Relaxed structures from a DFT study of CH3CH(CH2)OH adsorbed on W(110)

They can include metastable forms and reference structures, such as a clean host or a free molecule. Learned potentials proposed many of the starting structures, and made any amorphous part.

A slab (C3H7OW64), relaxed in rev-vdW-DF2 with the first 32 atoms held:
75
Lattice="10.9878 0 0 -3.6626 10.3594 0 0 0 25" pbc="T T F"
W 0 0 6
W 2.747 0 6
W 5.494 0 6
W 8.241 0 6
W -0.916 2.59 6
W 1.831 2.59 6
W 4.578 2.59 6
W 7.325 2.59 6
W -1.831 5.18 6
W 0.916 5.18 6
W 3.663 5.18 6
W 6.41 5.18 6
W -2.747 7.769 6
W 0 7.769 6
W 2.747 7.769 6
W 5.494 7.769 6
W 0.916 1.295 8.243
W 3.663 1.295 8.243
W 6.41 1.295 8.243
W 9.156 1.295 8.243
W 0 3.885 8.243
W 2.747 3.885 8.243
W 5.494 3.885 8.243
W 8.241 3.885 8.243
W -0.916 6.475 8.243
W 1.831 6.475 8.243
W 4.578 6.475 8.243
W 7.325 6.475 8.243
W -1.831 9.064 8.243
W 0.916 9.064 8.243
W 3.663 9.064 8.243
W 6.41 9.064 8.243
W 2.743 0.011 10.491
W 5.494 0.002 10.485
W 10.977 0.005 10.504
W -0.911 2.587 10.496
W 1.84 2.589 10.487
W 4.582 2.589 10.49
W 7.333 2.578 10.49
W -1.832 5.182 10.475
W 0.915 5.184 10.489
W 3.662 5.178 10.492
W 6.408 5.175 10.482
W -0.001 7.771 10.485
W 2.743 7.768 10.489
W 5.489 7.761 10.478
W 8.231 7.776 10.484
W 4.582 10.352 10.493
W 0.009 3.933 12.624
W 8.258 3.896 12.644
W 4.571 6.46 12.649
W 7.326 6.463 12.635
W -1.808 9.062 12.638
W 3.65 9.064 12.641
W 0.916 1.274 12.717
W 3.65 1.292 12.66
W 6.429 1.291 12.657
W 9.19 1.329 12.736
W 2.754 3.881 12.66
W 5.5 3.879 12.653
W -0.924 6.49 12.661
W 1.834 6.48 12.661
W 6.402 9.034 12.714
W 0.918 9.068 12.657
C 10.393 1.232 14.672
H 0.536 1.423 14.763
O 6.526 9.126 14.941
H 9.996 2.152 15.14
H 7.398 8.724 15.145
C 10.072 0.075 15.615
H 9.001 0.132 15.866
H -2.663 10.302 16.619
C 10.919 0.033 16.876
H -0.198 0.966 17.442
H 6.968 9.553 17.525

A slab (C3H7OW64), relaxed in rev-vdW-DF2 with the first 32 atoms held:
75
Lattice="10.9878 0 0 -3.6626 10.3594 0 0 0 25" pbc="T T F"
W 0 0 6
W 2.747 0 6
W 5.494 0 6
W 8.241 0 6
W -0.916 2.59 6
W 1.831 2.59 6
W 4.578 2.59 6
W 7.325 2.59 6
W -1.831 5.18 6
W 0.916 5.18 6
W 3.663 5.18 6
W 6.41 5.18 6
W -2.747 7.769 6
W 0 7.769 6
W 2.747 7.769 6
W 5.494 7.769 6
W 0.916 1.295 8.243
W 3.663 1.295 8.243
W 6.41 1.295 8.243
W 9.156 1.295 8.243
W 0 3.885 8.243
W 2.747 3.885 8.243
W 5.494 3.885 8.243
W 8.241 3.885 8.243
W -0.916 6.475 8.243
W 1.831 6.475 8.243
W 4.578 6.475 8.243
W 7.325 6.475 8.243
W -1.831 9.064 8.243
W 0.916 9.064 8.243
W 3.663 9.064 8.243
W 6.41 9.064 8.243
W 2.747 0 10.474
W 5.492 0.007 10.486
W 8.243 0.003 10.492
W 1.832 2.596 10.49
W 4.566 2.601 10.495
W 7.32 2.592 10.492
W 10.06 2.579 10.477
W -1.829 5.176 10.495
W 0.914 5.181 10.5
W 3.656 5.19 10.5
W 6.409 5.18 10.489
W -2.735 7.757 10.496
W 0.006 7.763 10.496
W 2.768 7.783 10.464
W 5.5 7.767 10.489
W 7.324 10.35 10.482
W 0.905 1.24 12.623
W -0.043 3.858 12.642
W 0.916 9.114 12.629
W 3.667 9.064 12.648
W 3.632 1.296 12.666
W 6.407 1.304 12.661
W 9.149 1.283 12.659
W 2.747 3.861 12.704
W 5.472 3.893 12.662
W 8.241 3.882 12.657
W -0.891 6.505 12.726
W 1.842 6.51 12.687
W 4.573 6.485 12.659
W 7.345 6.468 12.662
W -1.811 9.062 12.662
W 6.409 9.058 12.659
O 1.27 3.976 14.545
C 0.691 6.36 14.667
H -0.437 6.52 14.785
H 1.327 3.12 15.028
H 1.086 7.255 15.176
C 1.061 5.15 15.499
H -0.934 4.507 16.025
H 2.054 5.3 15.95
C 0.029 4.712 16.519
H 0.347 3.815 17.073
H -0.118 5.522 17.248

A slab (C3H7OW64), relaxed in rev-vdW-DF2 with the first 32 atoms held:
75
Lattice="10.9878 0 0 -3.6626 10.3594 0 0 0 25" pbc="T T F"
W 0 0 6
W 2.747 0 6
W 5.494 0 6
W 8.241 0 6
W -0.916 2.59 6
W 1.831 2.59 6
W 4.578 2.59 6
W 7.325 2.59 6
W -1.831 5.18 6
W 0.916 5.18 6
W 3.663 5.18 6
W 6.41 5.18 6
W -2.747 7.769 6
W 0 7.769 6
W 2.747 7.769 6
W 5.494 7.769 6
W 0.916 1.295 8.243
W 3.663 1.295 8.243
W 6.41 1.295 8.243
W 9.156 1.295 8.243
W 0 3.885 8.243
W 2.747 3.885 8.243
W 5.494 3.885 8.243
W 8.241 3.885 8.243
W -0.916 6.475 8.243
W 1.831 6.475 8.243
W 4.578 6.475 8.243
W 7.325 6.475 8.243
W -1.831 9.064 8.243
W 0.916 9.064 8.243
W 3.663 9.064 8.243
W 6.41 9.064 8.243
W 2.74 0.005 10.498
W -0.902 2.589 10.491
W 1.829 2.602 10.483
W 4.581 2.59 10.488
W 7.327 2.59 10.485
W -1.829 5.181 10.486
W 0.914 5.182 10.488
W 3.663 5.18 10.491
W 6.41 5.178 10.492
W -0.011 7.772 10.489
W 2.743 7.767 10.483
W 5.487 7.764 10.48
W 8.233 7.774 10.496
W -3.657 10.356 10.501
W 1.834 10.358 10.476
W 4.588 10.352 10.483
W 3.707 1.32 12.629
W 9.151 1.303 12.637
W 4.566 6.458 12.65
W 7.329 6.452 12.64
W 3.652 9.059 12.642
W 0.91 1.271 12.735
W 6.425 1.291 12.658
W 0.003 3.866 12.659
W 2.735 3.883 12.657
W 5.494 3.885 12.665
W 8.243 3.883 12.656
W -0.923 6.491 12.655
W 1.824 6.477 12.655
W -1.792 9.099 12.703
W 0.931 9.081 12.651
W 6.372 9.057 12.709
C 1.303 0.014 14.674
H -1.633 9.506 14.812
O 6.629 9.044 14.9
H 1.886 0.828 15.144
H 5.77 8.911 15.348
H 10.45 0.645 15.602
C -3.568 10.099 15.561
H -2.608 8.7 16.904
C -3.218 9.614 16.958
H 1.016 0.03 17.487
H 6.865 9.401 17.549

A slab (C3H7OW64), relaxed in rev-vdW-DF2 with the first 32 atoms held:
75
Lattice="10.9878 0 0 -3.6626 10.3594 0 0 0 25" pbc="T T F"
W 0 0 6
W 2.747 0 6
W 5.494 0 6
W 8.241 0 6
W -0.916 2.59 6
W 1.831 2.59 6
W 4.578 2.59 6
W 7.325 2.59 6
W -1.831 5.18 6
W 0.916 5.18 6
W 3.663 5.18 6
W 6.41 5.18 6
W -2.747 7.769 6
W 0 7.769 6
W 2.747 7.769 6
W 5.494 7.769 6
W 0.916 1.295 8.243
W 3.663 1.295 8.243
W 6.41 1.295 8.243
W 9.156 1.295 8.243
W 0 3.885 8.243
W 2.747 3.885 8.243
W 5.494 3.885 8.243
W 8.241 3.885 8.243
W -0.916 6.475 8.243
W 1.831 6.475 8.243
W 4.578 6.475 8.243
W 7.325 6.475 8.243
W -1.831 9.064 8.243
W 0.916 9.064 8.243
W 3.663 9.064 8.243
W 6.41 9.064 8.243
W 2.742 0.005 10.496
W 5.488 0.002 10.489
W -0.911 2.593 10.5
W 1.822 2.593 10.488
W 4.57 2.591 10.494
W 7.321 2.587 10.483
W -1.822 5.172 10.494
W 0.916 5.181 10.496
W 3.668 5.196 10.469
W 6.411 5.178 10.49
W -2.744 7.768 10.49
W 0.001 7.771 10.485
W 2.745 7.771 10.491
W 5.496 7.771 10.497
W 4.574 10.358 10.488
W 7.32 10.351 10.482
W 9.131 1.284 12.634
W 2.739 3.904 12.648
W 5.508 3.881 12.646
W 0.926 1.264 12.689
W 3.677 1.271 12.682
W 6.387 1.302 12.665
W -0.059 3.922 12.73
W 8.232 3.865 12.665
W -0.912 6.477 12.662
W 1.833 6.477 12.654
W 4.576 6.475 12.654
W 7.324 6.476 12.661
W -1.827 9.044 12.661
W 0.907 9.064 12.663
W 3.661 9.067 12.66
W 6.408 9.064 12.659
C 2.391 2.327 14.391
H 0.328 1.332 14.591
H 2.678 3.406 14.676
H 3.174 1.73 14.926
O 0.328 3.393 14.982
C 1.035 2.124 15.082
H -0.608 3.257 15.26
C 1.123 1.652 16.523
H 1.642 0.682 16.554
H 0.121 1.519 16.957
H 1.685 2.384 17.12

A slab (C3H7OW64), relaxed in rev-vdW-DF2 with the first 32 atoms held:
75
Lattice="10.9878 0 0 -3.6626 10.3594 0 0 0 25" pbc="T T F"
W 0 0 6
W 2.747 0 6
W 5.494 0 6
W 8.241 0 6
W -0.916 2.59 6
W 1.831 2.59 6
W 4.578 2.59 6
W 7.325 2.59 6
W -1.831 5.18 6
W 0.916 5.18 6
W 3.663 5.18 6
W 6.41 5.18 6
W -2.747 7.769 6
W 0 7.769 6
W 2.747 7.769 6
W 5.494 7.769 6
W 0.916 1.295 8.243
W 3.663 1.295 8.243
W 6.41 1.295 8.243
W 9.156 1.295 8.243
W 0 3.885 8.243
W 2.747 3.885 8.243
W 5.494 3.885 8.243
W 8.241 3.885 8.243
W -0.916 6.475 8.243
W 1.831 6.475 8.243
W 4.578 6.475 8.243
W 7.325 6.475 8.243
W -1.831 9.064 8.243
W 0.916 9.064 8.243
W 3.663 9.064 8.243
W 6.41 9.064 8.243
W 5.505 0.004 10.479
W 8.242 0 10.487
W -0.916 2.589 10.488
W 1.829 2.591 10.486
W 4.576 2.588 10.491
W 7.325 2.59 10.494
W 0.911 5.179 10.49
W 3.664 5.179 10.489
W 6.408 5.18 10.488
W 9.157 5.168 10.481
W -2.738 7.765 10.492
W -0.008 7.774 10.492
W 2.746 7.774 10.49
W 5.494 7.771 10.488
W -3.655 10.353 10.489
W -0.907 10.352 10.494
W 0.918 1.319 12.634
W 3.667 1.311 12.642
W 1.883 6.438 12.646
W 7.31 6.465 12.642
W 6.391 9.049 12.64
W 6.409 1.282 12.654
W 9.16 1.29 12.652
W 0.005 3.908 12.662
W 2.755 3.88 12.665
W 5.501 3.884 12.661
W 8.254 3.892 12.656
W -0.899 6.479 12.688
W 4.587 6.469 12.667
W 0.922 9.046 12.686
W -1.833 9.076 12.738
W 3.643 9.052 12.66
C -0.587 8.193 14.415
H -2.311 9.646 14.562
H 0.457 8.551 14.716
H -0.58 7.107 14.755
H 8.012 7.52 15.248
C -1.639 8.928 15.261
H 3.314 0.232 15.757
O -2.531 8.081 15.925
C -1.054 9.913 16.259
H 1.808 0.147 16.721
H -0.524 9.354 17.044
